Relaxed structures from a DFT study of interstitial Cu at the Σ5 (310)[001] symmetric tilt grain boundary in diamond-cubic Si

They can include metastable forms and reference structures, such as a clean host or a free molecule. Learned potentials proposed many of the starting structures, and made any amorphous part.

A periodic cell (CuSi144, charge +1), relaxed in r2SCAN:
145
Lattice="5.4442 8.6081 0 -5.4442 8.6081 0 0 0 31.271" pbc="T T T"
Si -0.738 3.323 0.418
Si -0.738 11.931 0.416
Si -2.543 10.38 0.941
Si 2.901 10.38 0.942
Si -1.746 5.365 1.021
Si -1.746 13.973 1.02
Si -0.321 7.144 1.725
Si -0.321 15.751 1.725
Si 1.061 2.921 1.922
Si 1.06 11.531 1.92
Si -1.629 8.933 2.588
Si 3.817 8.932 2.588
Si 2.334 4.674 2.772
Si 2.334 13.282 2.774
Si 1.014 6.421 3.54
Si 1.013 15.029 3.541
Si -0.27 1.981 3.6
Si -0.27 10.591 3.598
Si -3.024 8.119 4.348
Si 2.423 8.117 4.347
Si -1.668 3.745 4.396
Si -1.67 12.353 4.396
Si -0.33 5.504 5.241
Si -0.332 14.111 5.242
Si -4.363 9.79 5.319
Si 1.086 9.791 5.313
Si -1.687 7.223 6.098
Si 3.756 7.222 6.102
Si -3.02 11.533 6.139
Si 2.426 11.532 6.14
Si 1.045 4.654 6.959
Si -0.304 8.919 6.991
Si 5.135 8.918 7.002
Si 1.045 13.26 6.955
Si -3.046 6.358 7.836
Si 2.398 6.36 7.844
Si -1.651 10.661 7.838
Si 3.788 10.664 7.848
Si -0.308 3.802 8.685
Si -4.399 8.061 8.724
Si 1.045 8.072 8.72
Si -0.308 12.405 8.682
Si -3.022 9.793 9.539
Si -1.696 5.494 9.579
Si 2.416 9.802 9.557
Si -1.681 14.102 9.579
Si 1.08 2.923 10.365
Si -0.342 7.223 10.422
Si 1.058 11.541 10.383
Si -0.325 15.819 10.443
Si 2.414 4.6 11.331
Si -1.678 8.972 11.286
Si 3.774 8.959 11.286
Si 2.406 13.216 11.333
Si -0.272 2.119 12.083
Si 1.006 6.311 12.115
Si -0.298 10.729 12.106
Si 1.008 14.914 12.162
Si -3.094 8.048 12.927
Si 2.343 8.033 12.916
Si -1.655 3.765 13.083
Si -1.647 12.409 13.146
Si -4.396 9.798 13.803
Si 1.079 9.794 13.761
Si -0.33 5.552 13.916
Si -0.312 14.186 13.987
Cu 1.458 3.854 14.193
Si -1.745 7.329 14.697
Si 3.696 7.347 14.683
Si 2.907 10.941 14.762
Si -2.459 10.826 14.855
Si -0.637 9.309 15.31
Si 4.7 9.386 15.299
Si 0.761 5.095 16.103
Si 0.722 13.679 16.058
Si -2.917 6.613 16.587
Si 2.56 6.647 16.601
Si 1.751 2.991 16.71
Si 1.735 11.641 16.66
Si 0.291 1.234 17.383
Si 0.33 9.861 17.396
Si -1.086 5.457 17.569
Si -1.059 14.085 17.573
Si -3.823 8.066 18.242
Si 1.628 8.07 18.256
Si -2.332 12.343 18.442
Si 3.091 12.313 18.426
Si -1.027 1.969 19.203
Si 0.261 6.405 19.243
Si -1.024 10.581 19.198
Si 0.262 15.02 19.259
Si -2.437 8.887 20.002
Si 3.013 8.884 20.018
Si 1.657 4.649 20.058
Si 1.658 13.257 20.053
Si 0.317 2.892 20.901
Si 0.319 11.5 20.9
Si -1.099 7.21 20.962
Si 4.352 7.212 20.978
Si -2.44 5.473 21.797
Si 3.004 5.475 21.801
Si -3.771 9.782 21.759
Si 1.673 9.782 21.764
Si -1.06 3.745 22.615
Si 0.287 8.086 22.649
Si -1.06 12.352 22.614
Si 0.29 16.698 22.659
Si -3.81 6.345 23.499
Si 1.633 6.345 23.5
Si -2.416 10.649 23.498
Si 3.028 10.65 23.502
Si 0.287 4.6 24.343
Si 0.287 13.208 24.342
Si -1.063 8.942 24.379
Si 4.382 8.945 24.385
Si 1.671 2.907 25.239
Si -2.444 7.216 25.201
Si 3 7.218 25.201
Si 1.67 11.516 25.24
Si -1.102 5.475 26.024
Si -1.102 14.084 26.022
Si 0.314 1.19 26.099
Si 0.313 9.796 26.094
Si -3.794 8.04 26.944
Si 1.65 8.041 26.944
Si -2.44 12.413 26.992
Si 3.004 12.413 26.993
Si 0.252 6.278 27.74
Si 0.251 14.886 27.739
Si -1.031 2.11 27.799
Si -1.031 10.716 27.796
Si -2.353 8.972 28.567
Si 3.092 8.972 28.567
Si 1.611 4.622 28.752
Si 1.61 13.231 28.752
Si -1.079 7.22 29.418
Si 4.365 7.22 29.417
Si 0.302 2.836 29.614
Si 0.302 11.443 29.612
Si -3.716 9.667 30.319
Si 1.728 9.666 30.319
Si -2.921 6.073 30.398
Si 2.523 6.073 30.397
Si -4.725 7.624 30.92
Si 0.719 7.625 30.92

A periodic cell (CuSi144, charge +1), relaxed in r2SCAN:
145
Lattice="5.4442 8.6081 0 -5.4442 8.6081 0 0 0 31.271" pbc="T T T"
Si -0.729 3.428 0.38
Si -0.728 12.036 0.38
Si -2.533 10.485 0.902
Si 2.911 10.485 0.903
Si -1.738 5.47 0.981
Si -1.736 14.079 0.98
Si -0.31 7.247 1.685
Si -0.31 15.856 1.686
Si 1.072 3.028 1.881
Si 1.072 11.635 1.884
Si -1.616 9.037 2.547
Si 3.829 9.037 2.549
Si 2.347 4.778 2.733
Si 2.346 13.386 2.736
Si 1.027 6.525 3.499
Si 1.025 15.133 3.501
Si -0.258 2.087 3.559
Si -0.257 10.692 3.561
Si -3.008 8.22 4.306
Si 2.436 8.22 4.308
Si -1.655 3.85 4.359
Si -1.655 12.456 4.356
Si -0.313 5.607 5.201
Si -0.317 14.213 5.203
Si -4.342 9.896 5.271
Si 1.099 9.892 5.276
Si -1.668 7.327 6.057
Si 3.769 7.321 6.062
Si -3.001 11.636 6.101
Si 2.439 11.633 6.102
Si 1.061 4.754 6.918
Si 5.149 9.024 6.944
Si 1.059 13.364 6.919
Si -0.287 9.02 6.958
Si -3.013 6.448 7.797
Si 2.407 6.465 7.805
Si -1.628 10.77 7.801
Si 3.805 10.761 7.805
Si -0.297 3.903 8.642
Si -4.346 8.185 8.639
Si 1.052 8.163 8.691
Si -0.276 12.504 8.656
Si -2.98 9.894 9.51
Si 2.436 9.885 9.505
Si -1.673 14.2 9.538
Si -1.675 5.592 9.556
Si 1.067 2.989 10.316
Si 1.099 11.626 10.341
Si -0.316 7.312 10.41
Si -0.271 15.952 10.351
Si 2.398 4.651 11.306
Si -1.66 9.059 11.27
Si 3.784 9.082 11.259
Si 2.438 13.293 11.308
Si -0.256 2.225 12.074
Si 1.006 6.389 12.13
Cu 3.816 6.454 12.113
Si -0.262 10.828 12.051
Si 1.039 14.996 12.119
Si -3.103 8.145 12.902
Si 2.308 8.182 12.919
Si -1.622 3.883 13.081
Si -1.622 12.464 13.093
Si -4.378 9.891 13.753
Si 1.046 9.937 13.773
Si -0.311 5.663 13.96
Si -0.272 14.243 13.984
Si -1.743 7.442 14.656
Si 3.705 7.444 14.67
Si 2.916 11.047 14.74
Si -2.547 11.034 14.751
Si -0.74 9.486 15.273
Si 4.718 9.49 15.257
Si 0.72 5.174 16.035
Si 0.74 13.79 16.081
Si 1.726 3.136 16.643
Si -2.904 6.745 16.565
Si 2.522 6.721 16.557
Si 1.739 11.736 16.643
Si 0.301 1.356 17.346
Si 0.303 9.967 17.348
Si -1.072 5.583 17.541
Si -1.083 14.193 17.548
Si -3.83 8.183 18.211
Si 1.615 8.181 18.204
Si -2.348 3.834 18.397
Si -2.353 12.436 18.396
Si -1.03 2.084 19.161
Si 0.256 6.524 19.22
Si -1.028 10.693 19.164
Si 0.254 15.134 19.223
Si 1.652 4.761 20.019
Si -2.439 8.999 19.971
Si 3.004 8.998 19.967
Si 1.652 13.37 20.018
Si 0.314 3.004 20.863
Si -1.1 7.327 20.937
Si 4.342 7.327 20.939
Si 0.314 11.613 20.865
Si -3.774 9.894 21.724
Si 1.67 9.893 21.722
Si -2.443 5.586 21.76
Si 3 5.585 21.762
Si -1.064 3.855 22.577
Si -5.158 8.201 22.619
Si 0.286 8.201 22.619
Si -1.064 12.464 22.578
Si -3.813 6.456 23.461
Si 1.631 6.456 23.462
Si -2.418 10.76 23.463
Si 3.026 10.759 23.461
Si 0.286 4.71 24.305
Si -1.064 9.055 24.346
Si 4.38 9.055 24.347
Si 0.287 13.318 24.305
Si 1.67 3.017 25.202
Si -2.444 7.326 25.162
Si 3 7.326 25.163
Si 1.67 11.625 25.201
Si -1.101 5.585 25.985
Si -1.101 14.193 25.985
Si 0.314 1.298 26.06
Si 0.314 9.906 26.06
Si -3.792 8.149 26.906
Si 1.652 8.149 26.907
Si -2.438 3.913 26.954
Si -2.438 12.521 26.954
Si 0.254 6.386 27.701
Si 0.254 14.994 27.701
Si -1.028 2.218 27.761
Si -1.028 10.826 27.761
Si -2.348 9.079 28.528
Si 3.096 9.079 28.528
Si 1.614 4.731 28.713
Si 1.614 13.339 28.713
Si -1.074 7.328 29.38
Si 4.371 7.328 29.38
Si 0.308 2.942 29.575
Si 0.308 11.55 29.575
Si -3.71 9.774 30.281
Si 1.734 9.773 30.281
Si -2.915 6.179 30.359
Si 2.53 6.179 30.359
Si -4.717 7.731 30.882
Si 0.727 7.731 30.881

A periodic cell (CuSi144, charge +1), relaxed in r2SCAN:
145
Lattice="5.4442 8.6081 0 -5.4442 8.6081 0 0 0 31.271" pbc="T T T"
Si -0.706 3.41 0.369
Si -0.707 12.018 0.368
Si -2.512 10.467 0.891
Si 2.933 10.467 0.89
Si -1.715 5.453 0.968
Si -1.716 14.062 0.967
Si -0.288 7.231 1.674
Si -0.288 15.838 1.673
Si 1.093 3.009 1.874
Si 1.093 11.617 1.87
Si -1.594 9.02 2.537
Si 3.851 9.02 2.536
Si 2.367 4.763 2.721
Si 2.368 13.368 2.722
Si 1.047 6.509 3.491
Si -0.235 10.675 3.549
Si 1.048 15.116 3.488
Si -0.236 2.066 3.551
Si -1.634 3.832 4.344
Si -2.986 8.202 4.297
Si 2.461 8.204 4.297
Si -1.63 12.442 4.34
Si -0.297 5.589 5.192
Si -0.293 14.198 5.192
Si -4.324 9.871 5.268
Si 1.124 9.877 5.264
Si -1.653 7.308 6.052
Si 3.795 7.307 6.052
Si -2.987 11.623 6.077
Si 2.464 11.619 6.089
Si 1.078 4.737 6.907
Si -0.257 8.993 6.945
Si 1.086 13.351 6.907
Si 5.174 9.005 6.952
Si -2.992 6.434 7.803
Si 2.43 6.446 7.786
Si 3.828 10.746 7.793
Si -1.584 10.768 7.753
Si -0.27 3.878 8.635
Si -0.25 12.496 8.643
Si -4.359 8.14 8.675
Si 1.082 8.147 8.685
Si -1.647 5.569 9.547
Si -2.932 9.894 9.464
Si 2.465 9.878 9.494
Si -1.687 14.152 9.525
Si 1.114 3.023 10.33
Si 1.119 11.611 10.333
Si -0.287 7.283 10.399
Si -0.327 15.858 10.398
Cu -4.422 9.105 11.205
Si 2.46 4.677 11.322
Si -1.611 9.046 11.254
Si 3.785 9.064 11.263
Si 2.455 13.288 11.296
Si -0.288 2.286 12.085
Si 1.043 6.375 12.115
Si -0.229 10.82 12.058
Si 1.04 14.966 12.125
Si -3.038 8.088 12.924
Si 2.369 8.114 12.897
Si -1.647 3.913 13.116
Si -1.588 12.47 13.072
Si -4.357 9.883 13.745
Si 1.092 9.871 13.737
Si -0.276 5.663 13.949
Si -0.291 14.258 13.951
Si -1.69 7.43 14.698
Si 3.722 7.421 14.652
Si -2.506 11.025 14.716
Si 2.922 11.018 14.734
Si 4.728 9.465 15.244
Si -0.698 9.487 15.255
Si 0.749 5.165 16.025
Si 0.746 13.771 16.024
Si 2.55 6.718 16.549
Si 1.754 3.118 16.613
Si -2.901 6.714 16.561
Si 1.753 11.731 16.63
Si 0.326 1.343 17.322
Si 0.328 9.956 17.339
Si -1.051 5.566 17.527
Si -1.054 14.175 17.525
Si -3.813 8.167 18.199
Si 1.635 8.165 18.196
Si -2.329 3.817 18.381
Si -2.33 12.421 18.372
Si -1.008 2.069 19.141
Si -1.011 10.679 19.149
Si 0.273 6.51 19.207
Si 0.271 15.117 19.208
Si 1.672 4.745 19.997
Si -2.42 8.983 19.957
Si 3.026 8.983 19.954
Si 1.672 13.355 20.003
Si 0.334 2.988 20.845
Si 0.334 11.598 20.85
Si -1.082 7.31 20.924
Si 4.362 7.311 20.924
Si -2.425 5.569 21.747
Si 3.019 5.568 21.744
Si -3.755 9.879 21.709
Si 1.69 9.879 21.707
Si -1.043 3.839 22.561
Si -5.139 8.185 22.605
Si 0.306 8.185 22.603
Si -1.044 12.449 22.563
Si -3.794 6.44 23.448
Si 1.65 6.439 23.446
Si -2.398 10.744 23.448
Si 3.047 10.744 23.447
Si 0.306 4.693 24.289
Si -1.043 9.039 24.332
Si 4.401 9.039 24.332
Si 0.306 13.302 24.291
Si -2.424 7.31 25.148
Si 3.02 7.309 25.147
Si 1.69 3.001 25.187
Si 1.691 11.609 25.187
Si 0.335 1.282 26.046
Si -1.081 5.568 25.971
Si 0.335 9.89 26.046
Si -1.081 14.177 25.972
Si -2.418 3.897 26.94
Si -3.771 8.133 26.893
Si 1.673 8.132 26.892
Si -2.418 12.504 26.94
Si -1.007 2.202 27.748
Si 0.275 6.369 27.687
Si -1.007 10.809 27.747
Si 0.275 14.977 27.688
Si -2.327 9.062 28.515
Si 3.117 9.062 28.514
Si 1.635 4.714 28.7
Si 1.635 13.322 28.7
Si -1.052 7.311 29.367
Si 4.392 7.312 29.367
Si 0.329 2.925 29.563
Si 0.329 11.533 29.562
Si -2.893 6.162 30.346
Si 2.551 6.162 30.345
Si -3.688 9.757 30.269
Si 1.755 9.757 30.268
Si -4.695 7.714 30.869
Si 0.748 7.714 30.869

A periodic cell (CuSi144, charge +1), relaxed in r2SCAN:
145
Lattice="5.4442 8.6081 0 -5.4442 8.6081 0 0 0 31.271" pbc="T T T"
Si -0.646 3.419 0.629
Si -0.645 12.028 0.629
Si -1.651 5.462 1.231
Si -2.448 10.477 1.152
Si 2.995 10.477 1.153
Si -1.652 14.07 1.23
Si -0.226 7.24 1.935
Si -0.227 15.848 1.935
Si 1.155 3.019 2.129
Si 1.155 11.628 2.129
Si -1.532 9.03 2.796
Si 3.912 9.029 2.796
Si -3.016 4.771 2.982
Si 2.428 4.77 2.981
Si 1.11 6.519 3.748
Si 1.11 15.127 3.748
Si -0.174 2.078 3.807
Si -0.174 10.687 3.806
Si -1.571 3.842 4.602
Si -2.926 8.215 4.553
Si 2.519 8.214 4.553
Si -1.572 12.45 4.6
Si -0.235 5.6 5.446
Si -0.234 14.208 5.446
Si -4.263 9.887 5.521
Si 1.183 9.888 5.519
Si -1.59 7.32 6.303
Si 3.855 7.32 6.304
Si -2.922 11.629 6.341
Si 2.525 11.628 6.344
Si -0.205 0.405 7.201
Si 1.144 4.751 7.158
Si -0.207 9.015 7.196
Si 1.144 13.358 7.158
Si -2.947 6.456 8.041
Si 2.498 6.456 8.041
Si -1.553 10.759 8.039
Si 3.895 10.759 8.044
Si -0.205 3.897 8.884
Si -4.3 8.16 8.928
Si 1.145 8.165 8.92
Si -0.209 12.504 8.88
Si -2.919 9.89 9.742
Si 2.525 9.891 9.744
Si -1.59 5.59 9.777
Si -1.589 14.199 9.778
Si 1.181 3.021 10.564
Si -0.238 7.316 10.627
Si 1.175 11.629 10.56
Si -0.234 15.917 10.64
Si -2.936 4.696 11.521
Si 2.522 4.691 11.529
Si -1.571 9.07 11.486
Si 3.875 9.066 11.488
Si -0.171 2.223 12.283
Si 1.12 6.4 12.313
Si -0.168 10.827 12.285
Si 1.111 15.003 12.34
Si -3.02 8.149 13.107
Si 2.429 8.141 13.111
Si -1.559 3.862 13.277
Si -1.53 12.487 13.289
Si -4.29 9.897 13.972
Si 1.161 9.892 13.971
Si -0.29 5.701 14.068
Si -0.208 14.257 14.156
Si 3.82 7.436 14.837
Si -1.67 7.468 14.871
Si -2.431 11.039 14.939
Si 3.003 11.037 14.957
Si -0.633 9.49 15.475
Si 4.806 9.483 15.481
Si 0.71 5.081 16.091
Si 0.828 13.781 16.232
Si 1.831 3.08 16.848
Si -2.837 6.738 16.758
Si 2.671 6.789 16.765
Si 1.835 11.747 16.856
Si 0.39 1.325 17.573
Si 0.402 9.974 17.55
Si -1.008 5.573 17.74
Si -0.952 14.164 17.759
Cu 1.585 5.21 18.166
Si -3.743 8.15 18.439
Si 1.707 8.205 18.435
Si -2.263 3.824 18.626
Si -2.156 12.351 18.647
Si -0.937 2.075 19.384
Si -0.892 10.595 19.428
Si 0.275 6.594 19.472
Si 0.349 15.104 19.459
Si -2.368 8.954 20.219
Si 3.099 8.992 20.211
Si 1.742 13.341 20.258
Si 1.773 4.69 20.385
Si 0.382 2.949 21.128
Si 0.41 11.589 21.121
Si -1.047 7.299 21.239
Si 4.446 7.321 21.169
Si -2.372 5.534 22.023
Si 3.127 5.596 22.05
Si -3.683 9.86 21.984
Si 1.767 9.871 21.976
Si -0.978 3.822 22.843
Si -0.965 12.439 22.838
Si -5.069 8.171 22.874
Si 0.382 8.182 22.881
Si -3.728 6.426 23.722
Si 1.721 6.437 23.731
Si -2.329 10.74 23.717
Si 3.112 10.729 23.726
Si 0.376 4.686 24.562
Si -0.974 9.037 24.603
Si 4.472 9.028 24.603
Si 0.377 13.291 24.57
Si -2.356 7.306 25.416
Si 3.09 7.307 25.429
Si 1.76 2.996 25.459
Si 1.761 11.601 25.465
Si -1.012 5.567 26.239
Si -1.014 14.171 26.244
Si 0.403 1.277 26.314
Si 0.401 9.886 26.32
Si -2.349 3.896 27.211
Si -3.703 8.131 27.16
Si 1.74 8.132 27.167
Si -2.353 12.502 27.212
Si -0.938 2.202 28.014
Si 0.341 6.368 27.956
Si -0.942 10.809 28.017
Si 0.343 14.977 27.955
Si -2.262 9.063 28.782
Si 3.183 9.066 28.784
Si 1.7 4.715 28.968
Si 1.702 13.324 28.968
Si -0.988 7.314 29.631
Si 4.458 7.314 29.631
Si 0.394 2.928 29.828
Si 0.394 11.537 29.828
Si -3.624 9.761 30.533
Si 1.82 9.762 30.534
Si -2.829 6.168 30.611
Si 2.616 6.168 30.609
Si -4.632 7.719 31.132
Si 0.812 7.72 31.131

A periodic cell (CuSi144, charge +1), relaxed in r2SCAN:
145
Lattice="5.4442 8.6081 0 -5.4442 8.6081 0 0 0 31.271" pbc="T T T"
Si -0.711 3.422 0.317
Si -0.711 12.031 0.318
Si -2.515 10.48 0.84
Si 2.929 10.479 0.838
Si -1.72 5.464 0.917
Si -1.72 14.073 0.916
Si -0.293 7.24 1.621
Si -0.294 15.849 1.622
Si 1.087 3.019 1.819
Si 1.089 11.626 1.818
Si -1.599 9.028 2.481
Si 3.843 9.028 2.482
Si 2.361 4.771 2.666
Si 2.363 13.377 2.668
Si 1.04 6.515 3.436
Si 1.043 15.123 3.433
Si -0.242 2.075 3.494
Si -0.241 10.682 3.494
Si -2.991 8.209 4.238
Si 2.449 8.211 4.239
Si -1.641 3.837 4.29
Si -1.639 12.447 4.283
Si -0.302 5.593 5.135
Si -0.301 14.202 5.13
Si -4.329 9.879 5.205
Si 1.114 9.882 5.21
Si -1.659 7.313 5.991
Si 3.785 7.31 5.985
Si -2.989 11.624 6.021
Si 2.456 11.623 6.034
Si 1.074 4.738 6.847
Si 1.076 13.355 6.846
Si -0.275 9.004 6.888
Si 5.168 9.001 6.879
Si 2.433 6.441 7.724
Si -3.014 6.452 7.732
Si 3.83 10.746 7.727
Si -1.619 10.756 7.719
Si -0.275 3.884 8.576
Si 1.079 8.142 8.607
Si -4.378 8.152 8.612
Si -0.281 12.502 8.569
Si -3.027 9.918 9.4
Si 2.473 9.856 9.425
Si -1.66 5.574 9.465
Si -1.664 14.192 9.474
Si 1.149 11.621 10.21
Si 1.099 3.035 10.281
Si -0.281 7.271 10.322
Si -0.308 15.911 10.329
Si -1.672 9.014 11.064
Si 2.447 4.708 11.239
Si 3.804 9.056 11.191
Si 2.47 13.278 11.23
Si -0.249 2.211 11.991
Si -0.173 10.919 11.977
Si 0.996 14.92 12.022
Si 1.038 6.399 12.065
Si -3.186 8.068 12.803
Si 2.365 8.148 12.824
Si -1.6 3.865 13.011
Si -1.605 12.529 13.015
Cu -1.471 9.527 13.283
Si -4.391 9.879 13.691
Si 1.109 9.896 13.71
Si -0.289 5.648 13.877
Si -0.3 14.298 13.899
Si -1.73 7.401 14.603
Si 3.711 7.462 14.594
Si -2.568 11.108 14.682
Si 2.938 11.061 14.692
Si 4.717 9.495 15.217
Si -0.61 9.402 15.361
Si 0.741 5.194 15.967
Si 0.734 13.81 15.975
Si -2.911 6.749 16.511
Si 2.543 6.748 16.491
Si 1.728 3.147 16.611
Si 1.77 11.787 16.579
Si 0.311 1.36 17.293
Si 0.393 10.02 17.383
Si -1.052 5.606 17.477
Si -1.06 14.21 17.478
Si -3.813 8.196 18.16
Si 1.661 8.179 18.172
Si -2.321 3.857 18.343
Si -2.326 12.458 18.338
Si -1.009 2.102 19.109
Si -1.019 10.717 19.137
Si 0.273 6.538 19.166
Si 0.271 15.143 19.164
Si -2.42 9.005 19.921
Si 3.039 9.01 19.928
Si 1.671 4.773 19.961
Si 1.673 13.385 19.963
Si 0.337 3.015 20.809
Si 0.341 11.63 20.823
Si -1.079 7.335 20.885
Si 4.372 7.335 20.889
Si -2.423 5.595 21.707
Si 3.022 5.595 21.705
Si -3.754 9.904 21.671
Si 1.692 9.903 21.672
Si -1.043 3.864 22.521
Si -1.044 12.476 22.529
Si -5.133 8.208 22.569
Si 0.308 8.209 22.565
Si -3.79 6.463 23.41
Si 1.651 6.462 23.405
Si -2.395 10.767 23.408
Si 3.049 10.767 23.409
Si 0.307 4.716 24.248
Si -1.042 9.062 24.291
Si 4.402 9.061 24.292
Si 0.309 13.326 24.254
Si 1.69 3.022 25.145
Si -2.421 7.332 25.108
Si 3.021 7.331 25.105
Si 1.691 11.631 25.146
Si -1.08 5.589 25.928
Si -1.082 14.198 25.93
Si 0.336 1.302 26.004
Si 0.336 9.911 26.003
Si -3.772 8.152 26.849
Si 1.672 8.151 26.848
Si -2.417 3.917 26.897
Si -2.418 12.524 26.896
Si 0.275 6.387 27.643
Si 0.275 14.997 27.644
Si -1.009 2.22 27.702
Si -1.009 10.828 27.702
Si -2.327 9.08 28.469
Si 3.116 9.08 28.468
Si 1.633 4.731 28.654
Si 1.633 13.339 28.654
Si -1.055 7.328 29.32
Si 4.39 7.33 29.32
Si 0.328 2.941 29.515
Si 0.327 11.55 29.515
Si -3.692 9.772 30.219
Si 1.752 9.771 30.218
Si -2.896 6.179 30.298
Si 2.55 6.179 30.297
Si -4.698 7.73 30.821
Si 0.746 7.729 30.82

A periodic cell (CuSi144, charge +1), relaxed in r2SCAN:
145
Lattice="5.4442 8.6081 0 -5.4442 8.6081 0 0 0 31.271" pbc="T T T"
Si -0.719 3.431 0.38
Si -0.719 12.039 0.379
Si -2.523 10.487 0.901
Si 2.922 10.487 0.901
Si -1.728 5.473 0.979
Si -1.728 14.082 0.978
Si -0.3 7.248 1.685
Si -0.3 15.857 1.685
Si 1.081 3.027 1.882
Si 1.081 11.636 1.881
Si -1.607 9.037 2.547
Si 3.838 9.037 2.547
Si 2.356 4.778 2.731
Si 2.357 13.385 2.734
Si 1.035 6.523 3.501
Si 1.036 15.132 3.499
Si -0.246 2.082 3.561
Si -0.246 10.691 3.559
Si -2.997 8.218 4.307
Si 2.447 8.217 4.306
Si -1.644 3.846 4.356
Si -1.644 12.455 4.352
Si -0.304 5.601 5.204
Si -0.304 14.21 5.201
Si -4.334 9.888 5.277
Si 1.11 9.889 5.274
Si -1.661 7.32 6.061
Si 3.783 7.319 6.057
Si -2.991 11.632 6.095
Si 2.453 11.628 6.099
Si 1.073 4.749 6.92
Si 1.073 13.357 6.916
Si -0.275 9.012 6.955
Si 5.167 9.01 6.957
Si -3.015 6.452 7.801
Si 2.432 6.453 7.8
Si -1.619 10.761 7.792
Si 3.822 10.755 7.799
Si -0.28 3.89 8.646
Si -0.274 12.502 8.646
Si -4.373 8.152 8.686
Si 1.078 8.158 8.681
Si -1.661 5.586 9.543
Si -2.996 9.892 9.483
Si 2.458 9.886 9.503
Si -1.659 14.192 9.543
Si 1.102 3.011 10.33
Si 1.117 11.629 10.327
Si -0.291 7.297 10.396
Si -0.302 15.909 10.407
Si -1.617 9.08 11.199
Si 2.434 4.691 11.286
Si 3.8 9.053 11.251
Si 2.463 13.29 11.305
Si -0.252 2.202 12.049
Si -0.228 10.819 12.045
Si 1.036 6.386 12.116
Si 1.043 14.985 12.111
Si -3.029 8.139 12.826
Si 2.368 8.131 12.879
Si -1.642 12.439 13.035
Si -1.598 3.864 13.07
Si -4.332 9.918 13.737
Si 1.076 9.869 13.742
Si -0.294 5.654 13.934
Si -0.33 14.2 13.925
Si -1.714 7.445 14.629
Cu -4.661 7.646 14.601
Si 3.69 7.422 14.661
Si -2.507 11.038 14.75
Si 2.903 11.039 14.708
Si -0.713 9.482 15.263
Si 4.726 9.504 15.291
Si 0.731 5.197 16.017
Si 0.702 13.765 16.024
Si -2.96 6.77 16.526
Si 1.741 3.155 16.63
Si 2.535 6.739 16.57
Si 1.756 11.735 16.631
Si 0.311 9.974 17.342
Si 0.315 1.39 17.362
Si -1.078 5.602 17.508
Si -1.073 14.196 17.542
Si -3.832 8.203 18.216
Si 1.623 8.196 18.208
Si -2.353 3.861 18.382
Si -2.35 12.448 18.392
Si -1.03 2.117 19.163
Si 0.244 6.545 19.204
Si -1.023 10.705 19.156
Si 0.254 15.147 19.216
Si 1.646 4.778 20.006
Si -2.432 9.012 19.97
Si 3.008 9.021 19.966
Si 1.653 13.388 20.013
Si 0.316 3.024 20.865
Si -1.097 7.339 20.934
Si 4.346 7.347 20.932
Si 0.316 11.628 20.858
Si -3.772 9.91 21.719
Si 1.673 9.911 21.721
Si -2.441 5.599 21.757
Si 2.998 5.605 21.75
Si -1.061 3.872 22.579
Si -5.154 8.216 22.615
Si 0.291 8.216 22.614
Si -1.064 12.482 22.569
Si -3.809 6.47 23.458
Si 1.635 6.471 23.458
Si -2.414 10.776 23.457
Si 3.031 10.774 23.46
Si 0.291 4.725 24.304
Si -1.059 9.07 24.341
Si 4.386 9.069 24.344
Si 0.289 13.332 24.299
Si 1.676 3.031 25.199
Si -2.439 7.34 25.158
Si 3.006 7.338 25.159
Si 1.674 11.639 25.198
Si -1.096 5.599 25.984
Si -1.096 14.205 25.982
Si 0.321 1.31 26.057
Si 0.32 9.918 26.056
Si -3.785 8.161 26.903
Si 1.658 8.161 26.903
Si -2.433 3.925 26.951
Si -2.431 12.532 26.952
Si 0.261 6.397 27.699
Si 0.262 15.004 27.698
Si -1.022 2.229 27.758
Si -1.021 10.836 27.759
Si -2.34 9.088 28.526
Si 3.104 9.088 28.525
Si 1.621 4.74 28.711
Si 1.621 13.348 28.711
Si -1.066 7.337 29.379
Si 4.379 7.338 29.377
Si 0.316 2.95 29.573
Si 0.316 11.558 29.573
Si -3.702 9.78 30.279
Si 1.743 9.78 30.279
Si -2.905 6.186 30.358
Si 2.539 6.187 30.357
Si -4.709 7.738 30.88
Si 0.736 7.738 30.881
